Mg2Cd3S4Se (I-4m2)

This crystal was derived from Mg2Zn3S4Se (I-4m2; itself a constructed crystal) by replacing Zn by Cd.

The geometry is from PBEsol (VASP, 450 eV cutoff) under symmetry constraints. Single-point runs followed with the hybrid HSE06 (VASP). Values from the machine-learned potential PET-OMat-S follow a separate relaxation.

Computing times, on virtual CPUs of a shared AMD EPYC server
Method | k-points | One run
PBEsol (VASP) | 6×6×6 | 2.4 min on 1 CPU
r2SCAN (VASP) | 6×6×6 | 3.2 min on 4 CPUs
TASK (VASP) | 6×6×6 | 7.2 min on 2 CPUs
HSE06 (VASP) | 4×4×4 | 7.7 min on 16 CPUs
PET-OMat-S | n/a | under 1 s on 1 CPU
One run is the wall time to compute the 10-atom cell from scratch, at fixed geometry with those k-points, plus any analysis of its bands, orbitals and charges, which differs between methods.

The formation energy's elemental references include the S8 molecule.

data_Mg2Cd3S4Se
_symmetry_space_group_name_H-M 'I-4m2'
_symmetry_Int_Tables_number 119
_cell_length_a 4.119
_cell_length_b 4.119
_cell_length_c 28.968
_cell_angle_alpha 90
_cell_angle_beta 90
_cell_angle_gamma 90
loop_
_atom_site_label
_atom_site_fract_x
_atom_site_fract_y
_atom_site_fract_z
Mg1 0 0 0.1979
S1 0 0.5 0.0505
S2 0.5 0 0.1516
Cd1 0 0 0
Cd2 0 0 0.399
Se1 0 0.5 0.25

Mg has 2 S at 2.46 and 2 Se at 2.55 Å; Cd has 4 S at 2.53 Å.

Property | Method and value
Band gap (eV) | PBEsol gives 1.60, HSE06 gives 2.77
Formation energy (eV/atom) | PBEsol gives −0.895, PET-OMat-S gives −0.920
Volume per atom (Å³) | PBEsol gives 24.58, PET-OMat-S gives 25.66
Mean static permittivity | PBEsol gives 8.5
Bulk modulus (GPa) | PBEsol gives 58, PET-OMat-S gives 52
Harmonic-mean electron mass (m_e) | PBEsol gives 0.174

In PBEsol the gap is direct; the valence edge is mainly S p; the conduction edge is mainly Cd s and S s. TASK in the program VASP disagrees on the harmonic-mean electron mass, giving 0.293 m_e.

At 0 K, PBEsol finds no imaginary vibration at the zone centre.